Relaxed point defects in Bi2SnS4 (R-3m)

Each is one defect in a periodic cell, named by the atoms that it adds and removes. Nearby atoms may have rearranged, and its site needn't be the most stable one. Unless it was free, the lattice is the bulk crystal's, which may come from another functional.

V in place of one Bi atom (Bi13S28Sn7V, charge +2), loosely relaxed in HSE06:
49
Lattice="-10.09 3.4953 0 -2.018 10.4859 0 0 -4.6604 -12.7135" pbc="T T T"
Sn -6.095 -1.226 -12.688
Sn -2.041 -1.111 -12.68
Sn -4.032 2.284 -12.706
Sn -10.052 5.791 -12.657
Sn -6.061 5.845 -12.685
S -8.113 6.994 -11.067
S -6.112 3.481 -10.981
S -4.056 6.968 -10.958
S -7.97 -0.066 -10.93
S -3.757 0.206 -10.843
S -1.987 3.132 -10.791
S -10.389 3.713 -10.804
V -2 1.375 -9.414
Bi -6.045 1.144 -9.2
Bi -10.179 1.275 -9.161
Bi -8.103 4.619 -9.198
Bi -4.008 4.702 -9.173
Bi -6.004 8.223 -9.163
Bi -10.108 8.201 -9.143
S -3.641 2.147 -8.062
S -2.03 -0.834 -8.02
S -10.446 5.598 -8.036
S -8.046 2.353 -7.804
S -5.998 5.842 -7.816
S -2.063 5.906 -7.783
S -8.131 9.301 -7.768
S -4.041 -0.005 -4.956
S -6.039 3.453 -4.952
S -2.053 3.505 -4.956
S -10.066 3.449 -4.928
S -8.108 6.965 -4.937
S -4.036 7.007 -4.927
S -10.093 10.439 -4.927
Bi -2.032 1.14 -3.554
Bi -6.028 1.172 -3.557
Bi -8.083 4.628 -3.57
Bi -3.998 4.62 -3.559
Bi -10.096 8.18 -3.569
Bi -6.067 8.164 -3.558
Bi -2.05 8.136 -3.534
S -3.999 2.314 -1.688
S -4.024 9.326 -1.692
S -8.001 2.367 -1.587
S -10.079 5.688 -1.603
S -2.067 5.792 -1.634
S -6.101 5.936 -1.568
S -8.1 9.296 -1.619
Sn -10.099 3.546 -0.108
Sn -7.991 7.001 -0.033

V in place of one Bi atom (Bi13S28Sn7V, charge +1, atomic moments summing to 1.1 μB), relaxed in HSE06:
49
Lattice="-10.09 3.4953 0 -2.018 10.4859 0 0 -4.6604 -12.7135" pbc="T T T"
Sn -6.149 -1.172 -12.689
Sn -2.047 -1.121 -12.671
Sn -4.03 2.343 -12.662
Sn -6.069 5.818 -12.701
Sn -10.094 5.827 -12.623
S -2.017 -3.362 -11.091
S -8.06 -0.016 -11.066
S -6.022 3.466 -11.066
S -8.143 6.984 -11.047
S -3.771 0.104 -10.949
S -1.984 3.235 -10.855
S -10.392 3.615 -10.922
V -2.011 1.163 -9.468
Bi -10.145 1.209 -9.162
Bi -4.005 4.596 -9.162
Bi -6.003 1.176 -9.149
Bi -8.136 4.68 -9.133
Bi -10.126 8.079 -9.138
Bi -6.026 8.218 -9.144
S -2.024 -0.892 -7.998
S -3.795 2.225 -7.992
S -10.293 5.678 -7.956
S -8.029 2.333 -7.791
S -6.062 5.828 -7.8
S -2.065 5.856 -7.784
S -8.061 9.329 -7.777
S -4.08 0.02 -4.944
S -10.083 3.431 -4.91
S -6.084 3.506 -4.906
S -2.043 3.53 -4.938
S -8.103 6.959 -4.938
S -4.004 7.003 -4.919
S -10.074 10.474 -4.899
Bi -6.084 8.181 -3.552
Bi -6.069 1.163 -3.526
Bi -2.057 1.159 -3.529
Bi -8.063 4.655 -3.545
Bi -3.984 4.655 -3.525
Bi -10.097 8.167 -3.53
Bi -2.061 8.174 -3.527
S -8.044 9.328 -1.693
S -4.068 9.354 -1.724
S -8.021 2.397 -1.604
S -3.913 2.375 -1.622
S -2.013 5.682 -1.623
S -10.197 5.812 -1.556
S -6.126 5.895 -1.609
Sn -10.105 3.58 -0.023
Sn -7.99 6.977 -0.003

V in place of one Bi atom (Bi13S28Sn7V, atomic moments summing to 1.8 μB), relaxed in HSE06:
49
Lattice="-10.09 3.4953 0 -2.018 10.4859 0 0 -4.6604 -12.7135" pbc="T T T"
Sn -2.037 -1.143 -12.658
Sn -6.056 5.821 -12.708
Sn -4.018 2.331 -12.641
Sn -10.099 5.811 -12.614
S -8.053 -0.004 -11.063
S -6.043 3.474 -11.039
S -8.115 6.981 -11.037
S -4.026 7.002 -11.028
S -3.849 0.133 -10.902
S -1.99 3.241 -10.847
S -10.322 3.647 -10.848
V -2.02 1.179 -9.377
Bi -10.122 1.225 -9.162
Bi -5.979 1.16 -9.157
Bi -4.002 4.635 -9.156
Bi -10.127 8.091 -9.15
Bi -8.143 4.667 -9.13
Bi -6.018 8.202 -9.144
S -2.011 -0.908 -7.976
S -3.796 2.213 -7.975
S -10.29 5.712 -7.931
S -8.058 2.338 -7.772
S -6.035 5.848 -7.775
S -2.044 5.854 -7.774
S -8.057 9.305 -7.773
S -4.049 -0.005 -4.966
S -6.045 3.475 -4.955
S -10.084 3.461 -4.931
S -2.041 3.519 -4.944
S -8.11 6.996 -4.948
S -4.024 6.996 -4.936
S -10.106 10.461 -4.924
Bi -8.077 4.651 -3.563
Bi -6.085 8.181 -3.551
Bi -2.034 1.139 -3.544
Bi -6.032 1.18 -3.541
Bi -3.999 4.646 -3.547
Bi -2.052 8.136 -3.525
Bi -10.099 8.189 -3.538
S -4.018 2.325 -1.706
S -8.015 2.389 -1.652
S -2.031 5.805 -1.684
S -8.049 9.315 -1.698
S -4.059 9.357 -1.723
S -10.087 5.729 -1.646
S -6.117 5.873 -1.611
Sn -6.112 3.48 -0.001
Sn -10.083 3.564 -0.046
Sn -7.997 6.97 -0.016

V in place of one Bi atom (Bi13S28Sn7V, charge -1, atomic moments summing to 2.6 μB), relaxed in HSE06:
49
Lattice="-10.09 3.4953 0 -2.018 10.4859 0 0 -4.6604 -12.7135" pbc="T T T"
Sn -6.095 -1.169 -12.71
Sn -6.059 5.821 -12.695
Sn -2.028 -1.133 -12.637
Sn -4.01 2.325 -12.631
Sn -10.103 5.809 -12.614
S -8.066 0.005 -11.109
S -6.042 3.48 -11.055
S -8.105 6.97 -11.055
S -3.913 0.094 -10.955
S -4.026 7.019 -11.045
S -2.001 3.332 -10.908
S -10.229 3.573 -10.918
V -2.01 1.175 -9.363
Bi -10.13 1.226 -9.152
Bi -5.981 1.171 -9.143
Bi -4.006 4.596 -9.14
Bi -8.139 4.69 -9.121
Bi -10.121 8.089 -9.145
Bi -5.998 8.195 -9.133
S -2 -0.993 -7.936
S -3.889 2.247 -7.926
S -10.23 5.76 -7.907
S -8.067 2.357 -7.768
S -2.032 5.808 -7.768
S -6.043 5.857 -7.763
S -8.042 9.319 -7.771
S -4.049 -0.011 -4.958
S -10.09 3.47 -4.932
S -6.057 3.484 -4.944
S -2.038 3.512 -4.939
S -8.104 7.001 -4.941
S -4.033 6.991 -4.938
S -10.113 10.463 -4.927
Bi -8.079 4.664 -3.552
Bi -2.031 1.147 -3.539
Bi -6.04 1.174 -3.528
Bi -4.014 4.648 -3.536
Bi -2.049 8.14 -3.523
Bi -10.098 8.182 -3.529
Bi -6.071 8.176 -3.537
S -4.03 2.324 -1.721
S -8.036 2.371 -1.675
S -10.087 5.761 -1.667
S -2.027 5.82 -1.701
S -8.058 9.332 -1.708
S -4.059 9.347 -1.727
S -6.091 5.845 -1.644
Sn -10.075 3.556 -0.021
Sn -8.024 6.965 0

Mn in place of one Sn atom (Bi14MnS28Sn6, charge +3, atomic moments summing to 3.9 μB), loosely relaxed in r2SCAN+rVV10:
49
Lattice="-10.09 3.4953 0 -2.018 10.4859 0 0 -4.6604 -12.7135" pbc="T T T"
Sn -4.011 2.383 -12.684
Sn -10.155 5.852 -12.704
S -4.012 6.822 -11.303
S -8.14 -0.133 -11.21
S -2.007 3.596 -11.151
S -6.025 3.732 -11.163
S -7.859 6.96 -11.249
S -4.172 0.006 -11.072
S -10.104 3.507 -11.003
Bi -1.997 1.151 -9.172
Bi -4.068 4.661 -9.191
Bi -10.16 8.155 -9.192
Bi -6.02 8.154 -9.188
Bi -6.008 1.101 -9.141
Bi -10.049 1.212 -9.141
Bi -8.083 4.67 -9.131
S -1.968 -1.151 -7.759
S -4.075 2.331 -7.77
S -1.945 5.814 -7.771
S -8.016 9.313 -7.782
S -8.129 2.357 -7.732
S -10.124 5.844 -7.75
S -6.042 5.854 -7.748
S -10.142 3.468 -4.965
S -6.063 3.46 -4.979
S -1.958 3.487 -4.968
S -3.991 6.929 -5.001
S -10.132 10.469 -4.951
S -4.079 0.014 -4.934
S -8.042 6.996 -4.94
Bi -4.043 4.691 -3.598
Bi -10.13 8.132 -3.563
Bi -2.007 8.118 -3.589
Bi -6.086 8.167 -3.551
Bi -1.974 1.139 -3.526
Bi -6.029 1.174 -3.535
Bi -8.056 4.638 -3.532
S -6.078 5.705 -1.659
S -2.011 5.817 -1.711
S -10.101 5.721 -1.572
S -7.806 9.38 -1.552
S -4.114 2.191 -1.493
S -8.203 2.484 -1.469
S -4.043 9.489 -1.468
Mn -0.01 0.009 -0.019
Sn -6.145 3.489 0
Sn -1.972 3.476 -0.019
Sn -8.094 6.908 -0.03
Sn -5.975 10.488 -0.021

Mn in place of one Sn atom (Bi14MnS28Sn6, charge +1, atomic moments summing to 3.8 μB), loosely relaxed in r2SCAN+rVV10:
49
Lattice="-10.09 3.4953 0 -2.018 10.4859 0 0 -4.6604 -12.7135" pbc="T T T"
Sn -6.083 -1.148 -12.658
Sn -8.071 2.305 -12.679
S -1.999 3.849 -11.304
S -3.709 6.807 -11.306
S -8.073 0.002 -11.066
S -4.051 -0.004 -11.03
S -10.083 3.504 -11.03
S -6.052 3.477 -11.023
S -8.077 7.004 -11.02
Bi -10.02 1.168 -9.183
Bi -6.011 1.203 -9.189
Bi -8.06 4.668 -9.155
Bi -4.002 4.689 -9.192
Bi -10.085 8.168 -9.197
Bi -6.087 8.175 -9.181
Bi -1.999 1.14 -9.14
S -2.004 -1.087 -7.763
S -4.012 2.365 -7.751
S -6.015 5.851 -7.756
S -7.995 9.271 -7.764
S -8.051 2.322 -7.729
S -10.087 5.849 -7.749
S -1.997 5.847 -7.741
S -4.109 0.044 -4.96
S -10.105 3.469 -4.982
S -6.087 3.464 -4.967
S -2.015 3.465 -4.974
S -8.088 6.95 -4.971
S -4.052 6.993 -4.993
S -10.098 10.402 -4.959
Bi -4.042 4.647 -3.568
Bi -10.104 8.175 -3.583
Bi -6.015 1.141 -3.541
Bi -2.018 1.145 -3.527
Bi -8.099 4.624 -3.531
Bi -6.09 8.114 -3.534
Bi -2.083 8.148 -3.541
S -4.024 2.313 -1.703
S -6.05 5.839 -1.701
S -2.019 5.812 -1.693
S -8.052 9.319 -1.694
S -4.029 9.314 -1.656
S -8.393 2.509 -1.418
S -10.103 5.469 -1.423
Sn -6.019 10.462 -0.066
Mn 0.001 -0.002 -0.008
Sn -1.978 3.447 -0.007
Sn -4.031 7.011 -0.044
Sn -10.124 10.529 -0.003

Mn in place of one Sn atom (Bi14MnS28Sn6, atomic moments summing to 4.6 μB), relaxed in r2SCAN+rVV10:
49
Lattice="-10.09 3.4953 0 -2.018 10.4859 0 0 -4.6604 -12.7135" pbc="T T T"
Sn -6.096 -1.162 -12.707
S -8.193 -0.063 -11.15
S -2.008 3.663 -11.171
S -3.892 6.906 -11.164
S -4.033 -0.002 -11.025
S -10.088 3.481 -11.017
S -6.056 3.494 -11.028
S -8.067 6.986 -11.025
Bi -2.015 1.141 -9.166
Bi -10.07 1.154 -9.186
Bi -6.028 1.175 -9.187
Bi -8.062 4.661 -9.155
Bi -4.026 4.68 -9.198
Bi -10.11 8.147 -9.202
Bi -6.071 8.168 -9.191
S -2.004 -1.119 -7.753
S -4.06 2.327 -7.758
S -8.031 9.3 -7.775
S -8.054 2.315 -7.741
S -10.091 5.843 -7.745
S -6.026 5.849 -7.745
S -2.012 5.818 -7.736
S -10.09 3.498 -4.987
S -6.077 3.467 -4.979
S -2.012 3.471 -4.979
S -8.042 6.989 -4.966
S -4.049 7.001 -4.983
S -10.099 10.434 -4.97
S -4.071 0.014 -4.948
Bi -4.04 4.654 -3.569
Bi -10.089 8.173 -3.558
Bi -6.031 1.147 -3.533
Bi -1.992 1.169 -3.521
Bi -8.076 4.636 -3.526
Bi -6.074 8.139 -3.536
Bi -2.033 8.162 -3.538
S -4.035 2.329 -1.698
S -6.046 5.821 -1.695
S -2.014 5.835 -1.706
S -8.07 9.317 -1.699
S -8.21 2.409 -1.561
S -10.095 5.652 -1.552
S -3.907 9.379 -1.572
Sn -1.981 3.438 0.001
Mn -10.086 3.493 -0.005
Sn -8.099 6.95 -0.003
Sn -4.004 7.026 -0.007
Sn -10.121 10.538 -0.011
Sn -6.006 10.477 -0.017

Mn in place of one Sn atom (Bi14MnS28Sn6, charge +2, atomic moments summing to 3.2 μB), loosely relaxed in r2SCAN+rVV10:
49
Lattice="-10.09 3.4953 0 -2.018 10.4859 0 0 -4.6604 -12.7135" pbc="T T T"
Sn -6.119 -1.171 -12.703
Sn -1.979 -1.225 -12.707
Sn -8.105 2.265 -12.708
S -8.153 0.045 -11.187
S -2.078 3.622 -11.245
S -3.858 6.869 -11.2
S -4.021 0.143 -11.08
S -9.988 3.426 -11.092
S -6.055 3.391 -11.135
S -8.063 7.007 -11.019
Bi -2.043 1.15 -9.175
Bi -10.048 1.178 -9.168
Bi -6.036 1.183 -9.21
Bi -8.063 4.675 -9.153
Bi -3.979 4.701 -9.199
Bi -10.062 8.127 -9.175
Bi -6.055 8.145 -9.188
S -2.001 -1.098 -7.768
S -4.022 2.32 -7.787
S -2.009 5.803 -7.751
S -10.044 5.863 -7.757
S -6.005 5.883 -7.764
S -8.037 9.267 -7.794
S -8.059 2.351 -7.739
S -6.095 3.44 -4.968
S -10.092 3.513 -4.977
S -2.067 3.458 -4.963
S -4.046 6.96 -4.978
S -10.092 10.408 -4.959
S -4.064 0.04 -4.929
S -8.071 7 -4.932
Bi -4.048 4.641 -3.572
Bi -2.049 8.139 -3.559
Bi -6.051 1.164 -3.537
Bi -2.045 1.189 -3.548
Bi -8.119 4.609 -3.533
Bi -6.074 8.139 -3.51
Bi -10.06 8.165 -3.543
S -4.03 2.296 -1.693
S -8.084 9.189 -1.66
S -6.062 5.923 -1.574
S -2.112 5.895 -1.626
S -8.242 2.437 -1.528
S -10.017 5.696 -1.474
S -3.916 9.29 -1.531
Sn -4.003 7.04 -0.006
Sn -10.129 10.539 -0.023
Sn -5.988 10.492 -0.02
Mn -2.033 10.474 -0.021

Mn in place of one Sn atom (Bi14MnS28Sn6, charge +3, atomic moments summing to 4 μB), relaxed in HSE06:
49
Lattice="-10.09 3.4953 0 -2.018 10.4859 0 0 -4.6604 -12.7135" pbc="T T T"
Sn -4.022 2.372 -12.693
Sn -10.15 5.86 -12.709
S -4.066 6.834 -11.287
S -7.852 6.956 -11.264
S -8.116 -0.154 -11.236
S -6.036 3.757 -11.195
S -4.183 -0.008 -11.109
S -2.01 3.591 -11.146
S -10.102 3.502 -11.024
Bi -5.998 1.099 -9.189
Bi -1.998 1.147 -9.202
Bi -10.053 1.222 -9.187
Bi -8.092 4.666 -9.171
Bi -4.072 4.671 -9.231
Bi -6.043 8.148 -9.211
Bi -10.179 8.161 -9.232
S -1.961 -1.156 -7.821
S -4.078 2.319 -7.844
S -8.129 2.355 -7.81
S -10.137 5.84 -7.818
S -1.952 5.821 -7.838
S -6.051 5.858 -7.801
S -8.023 9.339 -7.843
S -4.077 -0.008 -4.884
S -10.132 3.459 -4.896
S -6.044 3.455 -4.914
S -1.932 3.51 -4.902
S -3.994 6.924 -4.923
S -8.047 7.013 -4.872
S -10.145 10.478 -4.882
Bi -4.027 4.69 -3.562
Bi -1.956 1.14 -3.493
Bi -6.016 1.175 -3.51
Bi -8.05 4.632 -3.493
Bi -10.125 8.15 -3.524
Bi -2.012 8.11 -3.537
Bi -6.096 8.173 -3.516
S -2.012 5.82 -1.684
S -10.093 5.719 -1.578
S -6.062 5.678 -1.622
S -4.11 2.174 -1.468
S -8.153 2.459 -1.493
S -7.796 9.392 -1.514
S -4.082 9.517 -1.451
Mn -10.089 3.497 -0.018
Sn -6.14 3.483 -0.009
Sn -1.969 3.466 -0.015
Sn -8.094 6.918 -0.02
Sn -5.982 10.502 -0.012

Mn in place of one Sn atom (Bi14MnS28Sn6, charge +2, atomic moments summing to 3.2 μB), relaxed in HSE06:
49
Lattice="-10.09 3.4953 0 -2.018 10.4859 0 0 -4.6604 -12.7135" pbc="T T T"
Sn -6.119 -1.173 -12.706
Sn -1.979 -1.231 -12.706
Sn -8.105 2.263 -12.71
S -8.152 0.051 -11.192
S -6.053 3.383 -11.157
S -2.086 3.605 -11.242
S -3.887 6.889 -11.183
S -4.025 0.15 -11.099
S -9.982 3.42 -11.106
S -8.065 7.009 -11.033
Bi -2.047 1.14 -9.205
Bi -10.058 1.182 -9.197
Bi -6.026 1.189 -9.233
Bi -8.057 4.679 -9.19
Bi -3.98 4.707 -9.229
Bi -10.056 8.122 -9.208
Bi -6.075 8.151 -9.211
S -8.051 9.273 -7.85
S -2.012 -1.096 -7.827
S -4.016 2.316 -7.848
S -8.056 2.353 -7.811
S -2.005 5.796 -7.818
S -10.042 5.862 -7.826
S -6.005 5.893 -7.826
S -4.049 0.036 -4.871
S -6.095 3.427 -4.896
S -10.089 3.516 -4.909
S -2.065 3.458 -4.896
S -8.082 7.002 -4.875
S -4.049 6.959 -4.913
S -10.09 10.413 -4.896
Bi -6.034 1.154 -3.513
Bi -2.044 1.191 -3.515
Bi -8.12 4.609 -3.497
Bi -4.046 4.641 -3.541
Bi -6.085 8.128 -3.49
Bi -2.05 8.137 -3.523
Bi -10.053 8.18 -3.514
S -4.026 2.296 -1.689
S -6.053 5.932 -1.555
S -2.115 5.897 -1.613
S -8.079 9.181 -1.636
S -8.211 2.423 -1.547
S -10.013 5.712 -1.477
S -3.936 9.274 -1.529
Sn -3.997 7.042 -0.002
Sn -10.128 10.545 -0.021
Sn -5.986 10.496 -0.014
Mn -2.036 10.471 -0.023

Mn in place of one Sn atom (Bi14MnS28Sn6, charge +1, atomic moments summing to 3.9 μB), relaxed in HSE06:
49
Lattice="-10.09 3.4953 0 -2.018 10.4859 0 0 -4.6604 -12.7135" pbc="T T T"
Sn -6.087 -1.143 -12.65
Sn -8.069 2.299 -12.676
S -1.996 3.84 -11.296
S -3.718 6.811 -11.3
S -8.064 0.011 -11.058
S -4.056 -0.006 -11.033
S -10.081 3.5 -11.033
S -6.056 3.47 -11.021
S -8.078 7.008 -11.022
Bi -1.999 1.131 -9.164
Bi -10.009 1.165 -9.204
Bi -6.001 1.203 -9.205
Bi -8.061 4.673 -9.176
Bi -4.001 4.693 -9.212
Bi -10.078 8.172 -9.219
Bi -6.098 8.183 -9.202
S -1.999 -1.088 -7.829
S -8.047 2.33 -7.791
S -4.004 2.37 -7.814
S -1.995 5.846 -7.803
S -10.093 5.853 -7.817
S -6.01 5.855 -7.82
S -7.995 9.269 -7.816
S -4.108 0.045 -4.906
S -10.108 3.469 -4.921
S -6.091 3.461 -4.903
S -2.009 3.465 -4.908
S -8.098 6.947 -4.913
S -4.055 6.987 -4.932
S -10.104 10.402 -4.895
Bi -10.101 8.183 -3.559
Bi -6.006 1.132 -3.521
Bi -2.024 1.147 -3.505
Bi -8.101 4.624 -3.513
Bi -4.041 4.643 -3.547
Bi -6.104 8.11 -3.518
Bi -2.091 8.149 -3.52
S -4.026 2.308 -1.701
S -6.046 5.844 -1.702
S -2.021 5.815 -1.69
S -8.046 9.322 -1.689
S -4.037 9.306 -1.665
S -8.383 2.505 -1.425
S -10.106 5.475 -1.428
Sn -6.016 10.459 -0.071
Sn -1.978 3.441 -0.004
Mn -10.089 3.492 -0.007
Sn -4.032 7.015 -0.048
Sn -10.124 10.534 -0.006

Mn in place of one Sn atom (Bi14MnS28Sn6, atomic moments summing to 4.7 μB), relaxed in HSE06:
49
Lattice="-10.09 3.4953 0 -2.018 10.4859 0 0 -4.6604 -12.7135" pbc="T T T"
Sn -6.1 -1.16 -12.707
Sn -1.982 -1.226 -12.71
S -2.007 3.651 -11.164
S -3.902 6.909 -11.156
S -8.183 -0.056 -11.143
S -4.035 0 -11.023
S -10.09 3.478 -11.02
S -6.051 3.495 -11.028
S -8.069 6.988 -11.024
Bi -2.013 1.129 -9.184
Bi -10.065 1.15 -9.208
Bi -6.024 1.18 -9.202
Bi -8.063 4.659 -9.178
Bi -4.024 4.686 -9.218
Bi -10.115 8.145 -9.224
Bi -6.076 8.173 -9.21
S -1.998 -1.121 -7.813
S -8.056 2.319 -7.803
S -4.058 2.329 -7.821
S -10.089 5.843 -7.81
S -6.029 5.849 -7.81
S -2.01 5.819 -7.797
S -8.032 9.3 -7.836
S -4.07 0.015 -4.888
S -10.093 3.497 -4.927
S -6.072 3.466 -4.915
S -2.012 3.473 -4.912
S -8.045 6.986 -4.902
S -4.047 6.997 -4.92
S -10.105 10.437 -4.912
Bi -6.027 1.142 -3.514
Bi -1.987 1.17 -3.5
Bi -8.078 4.628 -3.506
Bi -4.039 4.656 -3.546
Bi -6.08 8.136 -3.522
Bi -10.088 8.188 -3.539
Bi -2.037 8.166 -3.514
S -4.034 2.327 -1.7
S -6.051 5.82 -1.695
S -2.012 5.837 -1.704
S -8.067 9.316 -1.699
S -8.199 2.406 -1.567
S -10.094 5.665 -1.56
S -3.92 9.371 -1.581
Mn -10.088 3.492 -0.006
Sn -8.1 6.946 -0.002
Sn -4.002 7.03 -0.008
Sn -10.121 10.541 -0.014
Sn -6.002 10.476 -0.016
